Relaxed point defects in MgAlGaO4 (P4122)

Each is one defect in a periodic cell, named by the atoms that it adds and removes. Nearby atoms may have rearranged, and its site needn't be the most stable one. Unless it was free, the lattice is the bulk crystal's, which may come from another functional.

One O vacancy (Al16Ga16Mg16O63), relaxed in r2SCAN:
111
Lattice="5.7693 5.7693 -8.1072 5.7693 -5.7693 -8.1072 -5.7693 -5.7693 -8.1072" pbc="T T T"
Mg 4.323 -5.761 -22.285
O 4.254 -5.883 -20.242
Ga 4.286 -4.305 -19.27
O 2.811 -1.522 -18.351
O 2.812 -7.305 -18.349
O 5.869 -4.238 -18.268
Al 1.441 -8.655 -18.236
Al 7.195 -2.887 -18.241
O 5.879 -1.526 -18.218
O 2.806 -4.242 -18.111
Ga 4.311 -1.467 -17.224
O 1.549 -8.742 -16.323
O 1.528 -2.969 -16.338
O 7.296 -2.969 -16.336
Mg 0.007 -10.109 -16.207
O 1.527 -5.659 -16.201
O 4.24 -5.668 -16.224
Al 2.882 -4.336 -16.217
Mg 5.769 -4.336 -16.218
O 4.245 -2.967 -16.087
Ga 1.43 -7.222 -15.216
Ga 1.463 -1.474 -15.201
Ga 7.241 -1.463 -15.197
O 2.968 -4.238 -14.307
O -0.089 -10.009 -14.165
O -0.118 -7.302 -14.209
Mg 4.339 -5.749 -14.177
O -0.106 -4.241 -14.167
O 5.668 -4.239 -14.166
Al -1.432 -2.884 -14.188
Al 4.343 -2.887 -14.184
O -0.105 -1.53 -14.209
O 5.666 -1.533 -14.207
Mg 4.336 -0.023 -14.175
O 2.937 -7.264 -14.068
O 2.971 -1.529 -14.064
O 8.741 -1.534 -14.069
Ga 7.001 1.439 -13.321
Ga 1.462 -4.302 -13.176
Ga 1.466 1.465 -13.163
O -1.521 -8.567 -12.282
O -1.526 -2.8 -12.284
O 4.25 -2.802 -12.278
Mg -0.008 -7.202 -12.162
O 1.526 -5.87 -12.177
Mg 0.002 -1.435 -12.163
Al 2.891 -1.435 -12.158
Mg 5.79 -1.431 -12.155
Al 8.649 -1.414 -12.162
O 1.541 -0.107 -12.182
O 7.313 -0.116 -12.172
Al 2.876 -7.182 -12.146
O -1.539 -5.879 -12.143
O 4.242 -5.878 -12.138
O 4.246 -0.104 -12.147
O 1.532 -8.564 -12.041
O 1.533 -2.8 -12.04
O 7.306 -2.812 -12.03
O 7.3 2.969 -12.033
Ga -1.466 -4.307 -11.162
Ga 4.315 -4.305 -11.138
Ga 4.311 1.465 -11.15
O 2.804 -7.299 -10.255
O 2.806 -1.526 -10.256
O 0.108 -4.239 -10.166
Mg 7.207 0.009 -10.155
O 5.868 1.532 -10.15
Al 7.203 2.878 -10.156
Mg 1.44 -5.769 -10.135
O 5.886 -4.242 -10.146
Al 1.442 -2.885 -10.139
O 0.113 -1.535 -10.111
O 5.883 -1.535 -10.104
Mg 1.432 0.001 -10.134
O 5.875 4.24 -10.11
O -2.951 -4.247 -9.999
O 2.807 -4.242 -10.009
O 2.801 1.528 -10.018
Ga -1.455 -1.459 -9.123
Ga 4.31 -1.465 -9.119
Ga 4.309 4.302 -9.116
O 1.523 -2.973 -8.231
O -4.217 -5.663 -8.074
O -1.498 -5.656 -8.098
O 1.528 -5.665 -8.092
O 4.247 -5.668 -8.129
Al -2.872 -4.349 -8.106
Mg 0.016 -4.335 -8.15
Al 2.895 -4.341 -8.089
O 1.525 0.099 -8.084
O 4.237 0.106 -8.129
Al 2.884 1.428 -8.107
Mg 5.767 1.436 -8.111
O -1.497 -2.98 -7.957
O 4.251 -2.966 -7.992
O 4.239 2.798 -7.985
Ga 1.464 -1.475 -7.09
O -2.752 -4.236 -6.185
O 2.979 -4.244 -6.211
O 2.968 1.527 -6.204
Al 4.316 -2.9 -6.076
Al -1.527 -2.798 -6.088
O -0.127 -1.558 -6.107
Mg 4.328 -0.003 -6.08
O 2.962 -1.524 -5.963
Ga 1.471 1.463 -5.063
O -1.535 -2.804 -4.198
Mg 0.011 -1.452 -4.051
Al 2.87 -1.455 -4.057
O 1.525 -0.107 -4.075
Mg 1.439 -0.005 -2.026
